Relaxed surfaces of AlAsO3 (Pnma)

Miller indices refer to the conventional cell with roughly a = 5.4 Å, b = 7.1 Å, c = 4.8 Å. A slab's termination, or an adsorbate's site, needn't be the most stable one. Unless it was free, the lattice is the bulk crystal's, which may come from another functional.

A (101) slab (12 Al, 12 As and 36 O atoms), relaxed in r2SCAN+rVV10:
60
Lattice="7.1842 0 0 0 7.318 0 0 0 24.808" pbc="T T F"
O 4.638 2.708 6.545
O 3.908 6.831 6.759
Al 4.608 1.01 7
As 0.875 0.914 7.257
O 6.325 0.575 7.412
O 1.402 6.659 7.711
Al 3.072 6.231 8.123
As 4.846 3.153 8.252
As 1.264 3.66 8.523
O 3.699 1.67 8.603
O 3.771 4.577 8.586
O 0.809 1.858 8.94
O 6.961 4.421 8.941
As 5.953 6.655 9.176
O 3.357 6.641 9.857
O 5.6 0.841 10.125
O 0.32 6.683 10.068
O 1.848 4.256 10.162
Al 3.719 1.078 10.425
Al 3.644 4.797 10.53
Al 0.215 1.164 10.652
Al 0.095 4.732 10.728
O 5.484 5.449 10.932
O 4.197 3.034 10.972
O 6.895 2.963 11.204
O 1.967 1.43 11.281
O 4.11 0.326 12.263
As 5.464 2.637 12.306
As 1.896 6.325 12.264
O 6.869 0.367 12.417
O 3.277 5.092 12.391
As 1.872 2.821 12.502
O 0.518 5.132 12.545
As 5.488 6.452 12.544
O 5.559 4.028 13.527
O 3.303 2.495 13.604
O 0.605 2.424 13.836
O 1.892 0.009 13.876
Al 3.687 0.726 14.08
Al 3.807 4.294 14.156
Al 0.052 0.662 14.278
Al 0.127 4.38 14.383
O 5.44 1.203 14.646
O 2.008 4.618 14.683
O 3.912 6.094 14.74
O 6.949 6.136 14.951
As 2.361 6.121 15.632
O 3.369 1.037 15.867
O 4.401 3.6 15.868
O 0.179 0.881 16.222
O 0.107 3.788 16.205
As 4.857 1.798 16.285
As 1.254 2.306 16.556
Al 6.664 6.545 16.685
O 4.994 6.117 17.097
O 2.733 4.884 17.396
As 4.467 4.545 17.551
Al 1.016 4.448 17.808
O 0.316 5.945 18.049
O 1.046 2.751 18.263

A (111) slab (16 Al, 16 As and 48 O atoms), relaxed in r2SCAN+rVV10 with the first 28 atoms held:
80
Lattice="7.318 0 0 3.1941 8.0489 0 0 0 26.7651" pbc="T T F"
O 6.972 0.378 11.042
O 4.293 3.318 11.281
O 3.128 5.731 11.442
As 4.664 1.557 11.738
As 0.894 1.5 11.851
O 8.079 7.036 11.889
O 6.972 2.817 12.274
O 5.888 5.27 12.353
Al 6.186 7.164 12.589
Al 9.845 7.164 12.589
O 3.29 1.008 12.824
O 2.205 3.462 12.903
As 8.283 4.779 13.326
O 4.293 7.292 13.288
As 4.513 4.722 13.439
O 6.05 0.548 13.735
O 4.885 2.961 13.896
O 9.523 5.901 14.135
Al 2.992 2.321 14.208
Al 6.651 2.321 14.208
O 6.972 6.79 14.282
O 1.099 1.682 14.52
O 7.252 4.095 14.681
As 4.664 7.969 14.978
O 4.885 5.399 15.128
As 8.212 7.912 15.09
O 3.778 1.18 15.513
O 2.694 3.634 15.593
As 7.348 0.298 6.749
O 2.99 6.654 6.891
O 4.86 4.431 7.074
O 5.972 0.938 7.592
O 3.061 2.167 7.565
O 7.765 5.117 7.629
Al 6.09 5.489 7.805
O 5.975 7.196 7.84
Al 9.344 5.685 7.979
As 4.267 3.282 8.261
Al 2.907 0.686 8.538
O 0.975 0.854 8.567
As 8.129 2.708 8.784
O 2.884 4.442 9.005
O 9.125 6.918 9.293
Al 6.077 0.735 9.383
O 6.587 2.532 9.72
O 5.527 5.077 9.668
O 4.268 0.883 9.844
As 4.307 6.466 10.05
As 7.665 6.415 10.206
O 1.794 2.388 10.381
O 8.054 4.654 10.606
Al 2.571 4.054 10.902
Al 6.221 3.953 10.955
O 5.396 7.473 10.987
Al 2.972 5.546 15.858
Al 6.644 5.498 15.896
O 6.34 1.796 16.096
O 3.264 7.422 16.085
As 5.056 3.062 16.383
O 8.483 5.626 16.684
As 1.391 3.058 16.859
O 1.752 1.331 17.045
O 6.024 6.932 17.16
O 6.225 4.215 17.265
Al 6.882 0.65 17.435
Al 3.425 0.695 17.593
O 3.832 5.26 17.624
O 4.313 2.333 17.841
O 8.358 7.984 17.955
O 2.023 3.57 18.543
As 8.691 6.163 18.474
As 4.997 6.36 18.546
O 3.681 7.77 18.738
O 7.162 2.068 18.818
Al 3.723 3.749 18.761
Al 6.586 3.816 18.998
O 2.745 0.806 19.331
O 7.324 5.423 19.26
O 5.051 3.945 19.814
As 1.121 1.059 19.855

A (010) slab (8 Al, 8 As and 24 O atoms), relaxed in r2SCAN+rVV10:
40
Lattice="4.8347 0 0 0 5.4935 0 0 0 28.2885" pbc="T T F"
As 3.251 3.116 6.493
O 2.882 4.786 6.535
O 4.627 3.175 7.513
O 2.1 1.649 7.883
Al 2.929 0.109 8.127
Al 0.608 2.161 8.657
O 4.477 0.695 8.857
O 2.398 4.187 9.002
As 2.713 2.978 10.238
O 0.862 2.748 10.397
As 0.056 5.297 10.543
O 1.678 0.328 10.715
O 4.067 0.966 11.792
O 3.152 3.746 11.82
Al 0.084 2.578 12.297
Al 2.448 5.473 12.326
O 0.721 4.302 12.718
O 1.692 1.641 12.835
O 4.161 2.441 14.141
O 3.091 5.188 14.147
As 0.078 5.407 14.103
As 2.339 2.66 14.185
O 0.726 4.387 15.454
O 1.697 1.556 15.571
Al 4.804 2.726 15.962
Al 2.333 5.325 15.991
O 4.1 1 16.468
O 3.185 3.713 16.496
O 0.74 3.075 17.573
As 2.361 2.55 17.745
O 1.555 0.002 17.892
As 4.54 0.231 18.05
O 0.019 1.44 19.287
O 2.775 3.441 19.431
Al 1.809 4.908 19.632
Al 4.323 2.855 20.162
O 0.318 4.396 20.406
O 2.625 0.428 20.776
As 4.001 0.369 21.795
O 4.37 2.04 21.753

A (201) slab (20 Al, 20 As and 60 O atoms), relaxed in r2SCAN+rVV10 with the first 34 atoms held:
100
Lattice="7.1842 0 0 0 11.1209 0 0 0 25.8611" pbc="T T F"
O 4.022 2.651 11.193
O 6.754 2.651 11.193
O 5.388 6.559 11.225
As 1.796 1.43 11.672
Al 0 7.05 11.736
Al 3.592 7.05 11.736
O 4.022 9.025 11.654
O 6.754 9.025 11.654
As 5.388 1.55 11.801
O 0.43 5.076 11.818
O 3.162 5.076 11.818
O 1.796 7.542 12.248
O 0.43 0.329 12.28
O 3.162 0.329 12.28
O 1.796 2.901 12.77
Al 0 3.592 12.931
Al 3.592 3.592 12.931
As 5.388 9.066 12.912
As 1.796 9.239 12.949
O 5.388 4.283 13.091
O 4.022 6.855 13.581
O 6.754 6.855 13.581
O 5.388 10.762 13.613
O 4.022 2.108 14.043
O 6.754 2.108 14.043
Al 0 0.133 14.125
Al 3.592 0.133 14.125
As 1.796 5.634 14.06
As 5.388 5.753 14.189
O 0.43 9.28 14.207
O 3.162 9.28 14.207
O 1.796 0.625 14.636
O 0.43 4.532 14.669
O 3.162 4.532 14.669
As 4.636 5.481 5.825
O 6.281 5.099 6.151
O 3.95 4.057 6.486
As 1.333 1.467 6.958
O 1.63 10.876 7.026
O 4.235 6.598 7.45
O 6.752 7.417 7.507
O 1.613 5.515 7.625
Al 7.111 5.673 7.551
O 2.824 1.943 7.719
O 3.707 9.072 7.71
Al 3.891 3.245 8.016
Al 2.535 10.208 8.317
As 5.439 0.587 8.508
O 0.372 1.479 8.523
Al 2.929 6.033 8.528
As 4.725 7.998 8.584
As 0.641 8.269 8.592
O 5.284 2.386 8.753
O 6.551 4.689 9.013
O 6.755 9.634 9
O 3.899 4.652 9.162
O 3.797 0.026 9.273
Al 7.077 2.946 9.39
O 3.289 7.225 9.817
O 1.565 3.381 9.942
O 0.401 7.237 9.981
O 1.809 10.129 10.108
O 5.887 0.386 10.333
As 5.241 4.817 10.454
As 1.733 4.966 10.537
Al 0.08 10.342 10.556
Al 3.382 10.439 10.817
Al 6.974 7.866 15.044
As 5.325 2.218 15.324
Al 3.672 7.962 15.305
As 1.649 2.367 15.407
O 2.295 6.797 15.528
O 5.401 8.175 15.753
O 5.157 3.803 15.919
O 3.993 11.068 15.88
O 6.881 11.079 16.044
Al 3.485 4.238 16.471
O 0.205 7.157 16.588
O 0.306 2.531 16.699
O 2.959 2.495 16.848
O 3.163 8.671 16.861
O 1.692 4.798 17.108
Al 6.521 1.151 17.333
O 3.964 5.705 17.338
As 4.233 10.035 17.27
As 1.133 10.307 17.277
As 1.847 6.596 17.353
Al 6.127 8.096 17.544
Al 0.299 3.939 17.845
O 6.416 5.241 18.142
O 5.205 1.668 18.237
O 0.115 9.233 18.151
Al 3.519 1.511 18.311
O 0.643 0.586 18.411
O 3.16 10.888 18.354
O 5.222 7.428 18.835
As 4.926 5.717 18.903
O 0.357 3.127 19.375
O 2.689 2.085 19.71
As 1.044 1.702 20.036

A (111) slab (24 Al, 24 As and 72 O atoms), relaxed in r2SCAN+rVV10 with the first 40 atoms held:
120
Lattice="7.318 0 0 3.1941 8.0489 0 0 0 33.244" pbc="T T F"
As 4.513 4.722 13.439
O 6.05 0.548 13.735
O 4.885 2.961 13.896
O 9.523 5.901 14.135
Al 2.992 2.321 14.208
Al 6.651 2.321 14.208
O 6.972 6.79 14.282
O 1.099 1.682 14.52
O 7.252 4.095 14.681
As 4.664 7.969 14.978
O 4.885 5.399 15.128
As 8.212 7.912 15.09
O 3.778 1.18 15.513
O 2.694 3.634 15.593
Al 2.992 5.527 15.828
Al 6.651 5.527 15.828
O 6.329 1.826 16.142
O 3.29 7.421 16.063
O 8.417 5.656 16.528
As 5.089 3.142 16.566
As 1.319 3.086 16.678
O 6.05 6.96 16.975
O 1.691 1.324 17.136
Al 3.457 0.685 17.448
Al 7.116 0.685 17.448
O 6.329 4.264 17.374
O 3.778 5.154 17.521
O 5.222 0.045 17.76
O 4.057 2.458 17.921
As 8.788 6.333 18.217
As 5.018 6.276 18.33
O 1.691 3.763 18.368
O 6.817 1.997 18.832
O 3.778 7.593 18.753
Al 3.457 3.891 19.067
Al 7.116 3.891 19.067
O 7.414 5.784 19.302
O 3.135 0.189 19.382
As 1.895 1.506 19.805
O 5.222 4.019 19.767
As 7.368 0.313 6.711
O 3.004 6.673 6.854
O 4.893 4.454 7.021
O 3.095 2.206 7.456
O 6.008 0.957 7.579
O 7.792 5.124 7.591
O 6.01 7.205 7.735
Al 6.121 5.501 7.759
Al 9.359 5.711 7.947
As 4.293 3.301 8.193
Al 2.943 0.708 8.393
O 1.035 0.87 8.502
As 8.13 2.712 8.722
O 2.905 4.46 8.944
O 9.138 6.93 9.274
Al 6.068 0.736 9.371
O 5.555 5.07 9.644
O 4.238 0.882 9.746
O 6.611 2.516 9.711
As 4.357 6.488 10.007
As 7.658 6.43 10.182
O 1.8 2.43 10.304
O 8.07 4.671 10.593
Al 2.589 4.095 10.818
O 7.005 0.365 11.033
Al 6.241 3.939 10.952
O 5.43 7.437 11.003
O 4.277 3.296 11.179
O 3.192 5.772 11.349
As 4.582 1.567 11.642
As 0.91 1.522 11.76
O 8.051 7.062 11.864
O 6.962 2.775 12.293
O 5.914 5.213 12.381
Al 9.866 7.16 12.54
Al 6.187 7.129 12.619
O 3.295 1.021 12.809
O 2.227 3.454 12.893
As 8.313 4.755 13.312
O 4.285 7.323 13.285
As 5.447 1.477 19.953
O 2.861 5.297 20.232
O 9.039 7.747 20.336
Al 3.495 7.083 20.646
O 3.112 2.621 20.664
Al 7.067 7.1 20.685
O 7.875 3.498 20.8
O 5.236 6.447 20.999
O 0.89 0.806 21.207
As 5.578 4.696 21.544
As 9.091 4.634 21.58
O 5.804 2.132 21.686
O 7.923 5.975 21.893
O 3.617 0.377 22.142
Al 7.571 2.196 22.426
Al 3.881 2.266 22.385
O 4.167 4.139 22.622
O 3.149 6.54 22.604
As 9.176 7.789 22.845
O 2.076 2.337 23.225
As 5.514 7.799 23.373
O 5.941 6.086 23.537
O 6.94 3.643 23.714
O 7.134 0.91 23.768
Al 3.606 5.388 23.961
O 4.744 1.974 24.154
Al 7.54 5.435 24.203
O 8.429 7.074 24.322
O 1.939 4.681 24.519
As 2.285 2.832 25.015
O 2.942 0.276 25.053
As 5.896 3.06 25.08
O 4.593 4.481 25.242
Al 4.645 0.439 25.251
O 3.951 6.811 25.321
Al 7.487 0.505 25.495
O 0.913 2.1 25.791
O 6.83 5.588 25.9
O 5.96 0.623 26.32
As 5.187 5.807 26.386
